Relaxed structures: amorphous Ti69Ta17Mo8W6

A learned potential made each cell by melting and quenching, and DFT then relaxed it at 0 K.

A cell of the glass, with its volume free (Mo8Ta16Ti67W6), relaxed in r2SCAN:
97
Lattice="11.8628 0 0 0 11.8628 0 0 0 11.8628" pbc="T T T"
Mo 9.576 0.637 0.133
Ti 3.117 3.019 0.321
Ti 5.095 1.287 0.434
Ti 0.601 1.953 0.4
Ti 7.267 9.07 0.4
Ti 4.326 5.696 0.487
Ti 7.109 6.21 0.505
Ta 2.095 6.999 0.515
Ti 2.731 9.606 0.485
Ti 0.008 8.786 0.672
Ti 7.956 3.334 0.971
W 9.45 7.758 0.969
Ti 0.054 11.437 1.27
Mo 4.776 10.722 1.378
Ti 10.822 3.469 1.554
Ta 7.356 0.588 1.708
Ti 9.261 10.313 2.148
Ti 2.966 0.753 2.209
Ti 1.796 4.403 2.231
Ti 11.699 6.183 2.165
Ti 4.621 8.104 2.174
Ti 5.167 3.316 2.284
Ti 9.143 5.384 2.579
W 10.015 1.234 2.682
Ti 7.49 7.677 2.84
Ti 1.426 10.205 2.863
Ti 1.999 7.477 3.248
Ti 6.449 10.127 3.18
Ti 6.66 5.218 3.277
Ta 0.663 1.836 3.362
Ta 10.847 8.403 3.362
Ti 7.893 2.756 3.606
Ti 4.053 5.64 3.6
Ta 5.432 0.867 3.853
Mo 3.103 2.67 4.126
Ti 10.992 3.989 4.134
Ti 3.888 10.191 4.168
Ti 8.2 0.07 4.298
Ta 11.039 11.273 4.447
Mo 8.449 9.376 4.706
Ti 5.617 8.146 4.921
Ta 2.095 0.181 5.116
Ti 9.044 6.569 5.105
Ti 5.306 3.562 5.192
Ti 1.945 4.681 5.164
Ti 0.121 6.562 5.224
Ti 1.255 9.395 5.292
Ti 9.969 1.802 5.589
Mo 8.087 4.072 5.701
Ti 3.05 7.339 5.813
Ti 6.247 6.018 5.985
W 7.087 1.584 6.146
Ti 10.554 8.994 6.062
Ta 6.185 10.648 6.113
Ti 0.82 2.395 6.197
Ti 4.413 0.959 6.584
W 10.67 4.376 6.616
Ti 8.944 11.268 6.841
Ti 7.893 8.363 7.039
Ti 3.307 10.069 6.957
Ti 11.848 11.286 7.233
Ti 3.218 3.125 7.34
Ti 4.113 5.643 7.529
Ta 10.519 6.916 7.663
Ti 1.195 8.091 7.707
Ti 8.083 5.587 7.824
Ti 5.176 8.299 7.811
Ti 1.259 5.106 8.022
Ta 6.036 3.512 8.14
Ti 11.214 2.041 8.232
Mo 8.67 2.701 8.175
Ti 2.298 0.356 8.364
Ti 6.365 0.401 8.451
Ta 10.467 9.52 8.789
W 10.646 4.85 9.248
Ta 7.435 9.693 9.219
Ti 9.13 0.24 9.358
Ti 5.986 6.376 9.65
Ta 3.035 7.231 9.639
Ti 4.325 10.606 9.577
W 4.296 1.817 9.682
Ti 1.605 2.58 9.701
Mo 3.565 4.508 9.766
Ti 1.591 9.752 9.808
Ti 8.83 7.399 10.108
Ti 8.079 4.616 10.248
Ti 0.063 7.265 10.166
Ti 11.754 0.037 10.298
Ta 7.264 1.982 10.52
Ta 10.218 2.707 10.668
Ti 6.653 11.272 11.093
Ti 1.04 4.728 11.188
Ti 4.993 8.373 11.235
Ti 9.678 9.992 11.194
Ta 2.587 0.276 11.271
Mo 5.68 3.901 11.285
Ti 10.28 5.514 11.818

A cell of the glass, with its volume free (Mo8Ta18Ti71W6), relaxed in r2SCAN:
103
Lattice="12.0993 0 0 0 12.0993 0 0 0 12.0993" pbc="T T T"
Ti 0.859 2.626 0.104
Ti 5.802 0.031 0.246
Ta 8.598 0.175 0.279
Ti 7.696 9.705 0.398
Ti 2.902 11.933 0.477
Ti 4.796 2.653 0.743
Ti 10.165 5.374 0.763
Ti 5.249 5.994 1.029
Ti 2.717 4.699 1.106
Ti 7.855 6.875 1.288
Ti 11.943 0.384 1.35
Ta 9.947 2.54 1.367
Ti 2.753 8.445 1.64
Ti 0.683 9.992 1.604
Ta 7.419 4.356 1.89
Ti 10.683 7.814 1.874
Ti 9.942 10.445 1.93
Mo 5.588 8.377 2.035
Ti 2.468 1.985 2.241
Ti 4.428 10.578 2.319
Ti 7.219 1.908 2.35
Ti 11.924 4.035 2.449
Ti 0.885 6.533 2.511
Ti 7.156 11.227 2.631
Mo 4.789 1.021 2.825
W 4.744 3.892 3.034
W 8.211 8.543 3.12
Mo 9.523 0.562 3.161
Ta 3.545 6.469 3.297
Ti 9.221 5.811 3.515
Ti 2.216 11.575 3.495
Mo 0.061 1.762 3.677
Ti 6.289 6.557 3.838
Ti 2.046 4.227 3.926
Ti 11.746 11.351 4.131
Ti 9.523 2.985 4.247
Ta 1.289 8.783 4.245
Ti 10.702 8.406 4.387
Ta 3.968 9.077 4.573
W 7.278 4.178 4.658
W 11.475 5.74 4.684
Ti 9.026 10.537 4.728
Ti 7.437 0.824 4.931
Ta 4.932 11.749 5.029
Ti 2.639 1.789 5.142
W 6.656 9.451 5.185
Ti 5.313 2.538 5.438
Ta 4.266 4.991 5.551
Ti 1.724 6.333 5.629
W 8.337 7.311 5.698
Ti 12.019 3.308 5.773
Ta 10.103 0.613 6.113
Ti 2.496 11.09 6.154
Ti 5.092 7.505 6.343
Ti 11.869 10.118 6.483
Ti 9.579 4.888 6.632
Ti 0.578 0.768 6.734
Ti 7.924 2.527 6.858
Ta 6.719 5.412 6.949
Ti 11.227 7.331 6.872
Ta 2.36 8.479 7.02
Mo 9.469 9.364 7.1
Mo 2.342 3.697 7.245
Ti 4.943 10.252 7.271
Ta 7.732 11.318 7.273
Ti 5.706 0.871 7.651
Ti 0.318 5.043 7.817
Ti 3.021 1.221 7.955
Ti 6.943 8.515 8.019
Ti 3.596 6.081 8.087
Ti 10.377 2.479 8.16
Ti 4.866 3.541 8.198
Ti 1.445 10.556 8.545
Mo 8.764 7.06 8.664
Ti 10.81 11.567 8.653
Ta 7.701 3.762 9.124
Mo 5.923 6.209 9.332
Ti 1.448 7.082 9.342
Ti 4.192 8.578 9.282
Ta 11.401 8.757 9.277
Ti 0.683 2.74 9.389
Ti 8.376 0.874 9.456
Ti 10.613 5.88 9.538
Ti 8.838 9.962 9.845
Ta 6.368 10.799 9.823
Ta 3.772 11.403 9.818
Ti 5.778 1.702 10.158
Ti 2.874 4.538 10.177
Ta 1.035 0.136 10.584
Ti 3.137 1.973 10.705
Ti 10.416 3.567 10.795
Ti 10.712 1.122 10.91
Ti 6.547 7.878 10.939
Ti 5.565 4.303 10.969
Ti 1.973 9.447 11.046
Ti 8.097 5.502 11.103
Ti 0.558 5.161 11.363
Ta 3.277 6.947 11.405
Ti 9.622 7.822 11.373
Ti 11.078 10.387 11.452
Ti 7.83 2.666 11.654
Ti 0.318 7.764 11.89
Ti 4.674 9.561 11.875

A cell of the glass, with its volume free (Mo8Ta16Ti67W6), relaxed in r2SCAN:
97
Lattice="11.8712 0 0 0 11.8712 0 0 0 11.8712" pbc="T T T"
Ti 8.257 6.094 0.082
Ti 3.479 9.53 0.068
Ti 11.74 2.796 0.351
Ti 6.568 10.258 0.393
Ti 4.576 2.249 0.481
Ti 2.475 0.1 0.901
Mo 9.584 1.785 1.102
Ti 6.998 3.882 1.304
Ti 0.873 9.694 1.386
Mo 10.023 4.486 1.515
Ti 3.205 7.15 1.58
Ti 10.825 7.202 1.744
Ta 8.123 8.356 1.674
Ti 7.342 1.058 1.914
Ti 2.266 2.648 2.064
Ti 0.801 5.19 2.188
W 5.985 6.416 2.161
Ti 10.212 10.326 2.197
Ti 4.894 11.838 2.329
Ta 5.314 9.023 2.373
Mo 0.465 0.613 2.468
Ti 3.827 4.742 2.54
Mo 8.525 5.935 3.02
Mo 2.815 9.924 3.112
Ti 11.184 2.828 3.3
Ti 7.567 10.473 3.331
Ti 5.275 2.501 3.371
Ta 8.37 3.253 3.553
Ti 1.043 7.703 3.565
Ti 9.767 0.607 3.788
Ti 2.709 0.561 4.11
Ti 9.972 8.032 4.076
Ti 0.405 10.309 4.233
Ti 4.249 7.326 4.298
Ti 6.123 5.267 4.376
Ti 11.162 5.341 4.534
W 2.11 5.649 4.544
Ti 7.116 7.987 4.648
Ta 7.189 0.897 4.804
Ti 1.493 2.973 4.843
Ta 4.89 10.446 4.809
Mo 9.694 10.253 5.179
Ti 3.897 3.898 5.345
Ti 0.182 0.58 5.735
Ti 9.455 2.611 5.734
Ti 8.755 5.567 5.681
Ti 2.516 8.772 5.69
Ti 4.713 1.278 6.024
Ti 6.789 3.364 5.955
Ti 7.3 10.492 6.258
Ti 0.285 7.149 6.404
Ti 9.47 8.195 6.81
Ti 5.026 8.476 6.769
Ti 2.452 11.239 6.848
W 1.386 4.629 7.006
Ti 6.513 6.037 6.994
Ti 11.376 2.732 7.145
Ta 3.39 6.323 7.059
Ta 9.645 0.132 7.165
Ti 0.011 9.864 7.178
Ta 2.342 2.119 7.596
Mo 4.914 3.839 7.633
Ta 7.09 1.457 7.811
Ta 5.072 11.121 7.777
Ti 10.613 5.355 7.965
W 8.664 3.532 8.14
Ta 7.236 8.659 8.21
Ti 2.576 8.706 8.48
Ta 0.319 0.442 8.687
Ti 1.165 6.295 9.101
Ti 5.448 6.559 9.149
Ti 4.727 1.738 9.216
Ti 8.374 6.223 9.208
Ta 10.83 7.879 9.167
Ti 3.262 4.347 9.394
W 10.142 10.488 9.435
Ta 7.429 11.222 9.45
Ta 0.346 3.414 9.499
Ti 9.7 1.345 9.749
Ti 6.556 4.055 9.72
Ti 2.858 11.502 9.674
Ti 5.111 9.345 9.804
Ti 0.897 9.783 10.24
W 3.381 7.043 10.568
Mo 8.129 8.652 10.629
Ti 9.292 3.802 10.706
Ti 2.236 2.018 10.781
Ti 10.992 5.688 11.042
Ti 7.188 1.727 11.06
Ti 5.032 11.833 11.161
Ti 11.615 11.847 11.56
Ta 1.933 4.727 11.723
Ti 1.051 7.493 11.707
Ti 5.818 7.585 11.736
Ti 10.586 8.998 11.685
Ti 4.719 4.95 11.797
Ti 8.922 11.363 11.831

A cell of the glass, with its volume free (Mo8Ta16Ti67W6), relaxed in r2SCAN:
97
Lattice="11.8748 0 0 0 11.8748 0 0 0 11.8748" pbc="T T T"
Ti 3.009 7.723 0.142
Ti 2.223 1.257 0.213
Ti 9.405 11.541 0.201
Ta 10.979 4.858 0.323
Ti 8.643 8.716 0.545
Mo 6.949 1.451 0.698
Ti 5.982 7.844 0.975
Mo 4.632 10.584 1.162
W 11.395 2.368 1.252
Ti 1.834 4.014 1.526
Ta 4 5.634 1.539
Ti 0.089 11.596 1.515
Ti 6.448 4.135 1.629
Mo 1.219 6.55 1.667
Ti 10.564 7.242 1.787
Ti 4.547 1.416 1.897
Ti 7.297 11.088 2.065
Ti 0.845 9.095 2.325
Ti 9.179 3.781 2.403
Ti 9.488 0.961 2.695
Ti 8.192 6.375 2.724
Ta 3.846 8.612 2.7
Ta 9.87 9.732 2.739
Ta 2.603 11.366 2.837
Ti 1.733 1.943 2.923
Ti 11.821 5.039 3.206
Ti 6.808 1.82 3.408
Mo 4.384 3.865 3.376
Ti 6.823 8.899 3.548
Ti 5.494 6.289 3.8
Ti 2.466 6.512 3.965
Ti 5.124 11.009 4.118
Ti 11.718 11.075 4.147
Ta 11.282 2.533 4.245
Ta 7.303 4.39 4.438
Ti 4.063 1.728 4.525
Ti 11.587 7.952 4.517
Ta 8.243 11.336 4.644
Ti 9.892 5.043 4.845
Ti 2.245 9.43 4.838
Ti 2.009 3.701 5.057
Ti 8.816 7.688 5.065
Ti 1.62 0.768 5.4
Ti 4.651 8.194 5.354
Ti 8.87 2.436 5.479
Ti 0.435 5.682 6.019
Ti 6.425 0.993 6.091
Ti 5.515 3.556 6.218
Ta 9.909 9.804 6.195
Ta 10.707 0.535 6.292
Ti 3.853 5.723 6.271
Ti 6.414 9.939 6.281
Ti 6.755 6.276 6.358
Ti 3.927 11.668 6.674
Mo 1.975 7.488 6.805
Ti 0.902 10.412 6.884
Mo 3.317 2.336 7.08
Ti 11.31 3.367 7.068
Ti 9.448 5.785 7.34
Ti 8.308 11.636 7.569
Ti 11.369 8.009 7.675
Ti 3.444 9.304 7.718
Ti 8.106 8.487 7.892
Ti 7.731 3.249 7.954
Ti 2.058 4.339 8.052
Ta 0.868 1.291 8.151
Ti 5.304 7.507 8.254
Ti 5.49 1.641 8.608
Ta 4.826 4.517 8.738
Ti 11.038 10.642 8.737
Ta 5.965 10.544 8.837
Ti 10.068 1.629 8.945
Ti 0.147 5.719 8.876
Mo 7.368 5.79 9.081
Ti 2.818 6.881 9.243
Ti 2.698 11.403 9.271
W 1.253 9.077 9.547
Ti 2.994 2.291 9.692
Ti 9.599 4.461 9.738
Mo 8.839 10.211 9.883
Ti 7.695 0.88 10.033
Ti 9.724 7.398 10.031
Ta 0.219 3.156 10.274
W 7.043 8.058 10.327
W 4.399 9.075 10.411
Ti 6.727 3.402 10.59
Ti 0.022 0.324 10.768
Ti 2.303 4.972 10.937
Ta 5.155 6.01 10.922
Ti 4.757 0.426 11.025
Ti 0.364 7.13 11.15
W 6.747 10.463 11.458
Ti 9.285 2.564 11.705
W 11.234 9.546 11.749
Ti 4.311 3.284 11.846
Ti 8.117 5.808 11.84
Ta 2.092 10.303 11.869
